Relaxed crystal structures

Sr3TeSe2 (Immm), relaxed in r2SCAN+rVV10:
{"group": "Immm", "cell": {"a": 4.504, "b": 13.554, "c": 6.408}, "sites": [["Te", "2a", 0, 0, 0], ["Se", "4g", 0, 0.3348, 0], ["Sr", "2c", 0.5, 0.5, 0], ["Sr", "4h", 0, 0.3232, 0.5]]}

Sr3TeS2 (Immm), relaxed in r2SCAN+rVV10:
{"group": "Immm", "cell": {"a": 4.384, "b": 13.246, "c": 6.296}, "sites": [["Te", "2a", 0, 0, 0], ["S", "4g", 0, 0.335, 0], ["Sr", "2c", 0.5, 0.5, 0], ["Sr", "4h", 0, 0.3176, 0.5]]}

Ca2MgTeSe2 (Immm), relaxed in r2SCAN+rVV10:
{"group": "Immm", "cell": {"a": 4.185, "b": 12.554, "c": 5.904}, "sites": [["Te", "2a", 0, 0, 0], ["Se", "4g", 0, 0.345, 0], ["Mg", "2c", 0.5, 0.5, 0], ["Ca", "4h", 0, 0.32, 0.5]]}

Sr3TeS2 (C2/m), relaxed in r2SCAN+rVV10:
{"group": "C2/m", "cell": {"a": 22.883, "b": 4.401, "c": 7.655, "beta": 109.47}, "sites": [["S", "2a", 0, 0, 0], ["Te", "4i", 0.3326, 0, -0.0035], ["S", "2d", 0, 0.5, 0.5], ["S", "4i", 0.1622, 0, 0.4926], ["Sr", "4i", 0.0781, 0, 0.7369], ["Sr", "4i", 0.4216, 0, 0.7488], ["Sr", "4i", 0.7446, 0, 0.7169]]}

Ca3TeSeS (Imm2), relaxed in r2SCAN+rVV10:
{"group": "Imm2", "cell": {"a": 4.206, "b": 6.025, "c": 12.706}, "sites": [["Te", "2a", 0, 0, 0], ["Se", "2a", 0, 0, 0.3375], ["S", "2a", 0, 0, 0.6673], ["Ca", "2b", 0, 0.5, 0.6792], ["Ca", "2b", 0, 0.5, 0.008], ["Ca", "2b", 0, 0.5, 0.3177]]}

Ca3TeSeS (Imm2), relaxed in HSEsol:
{"group": "Imm2", "cell": {"a": 4.185, "b": 5.997, "c": 12.637}, "sites": [["Te", "2a", 0, 0, 0], ["Se", "2a", 0, 0, 0.3377], ["S", "2a", 0, 0, 0.6673], ["Ca", "2b", 0, 0.5, 0.6793], ["Ca", "2b", 0, 0.5, 0.0083], ["Ca", "2b", 0, 0.5, 0.3175]]}

Ca3TeSeS (P3m1), relaxed in r2SCAN+rVV10:
{"group": "P3m1", "cell": {"a": 4.217, "c": 10.389}, "sites": [["Te", "1a", 0, 0, 0], ["Ca", "1b", "1/3", "2/3", 0.1855], ["Se", "1c", "2/3", "1/3", 0.3478], ["Ca", "1a", 0, 0, 0.511], ["S", "1b", "1/3", "2/3", 0.663], ["Ca", "1c", "2/3", "1/3", 0.8144]]}

Ca3TeSeS (P63mc), relaxed in r2SCAN+rVV10:
{"group": "P6_3mc", "cell": {"a": 4.209, "c": 20.917}, "sites": [["Te", "2a", 0, 0, 0], ["Ca", "2b", "1/3", "2/3", 0.0937], ["Se", "2b", "1/3", "2/3", 0.6743], ["Ca", "2a", 0, 0, 0.2554], ["S", "2b", "1/3", "2/3", 0.3311], ["Ca", "2b", "1/3", "2/3", 0.9063]]}
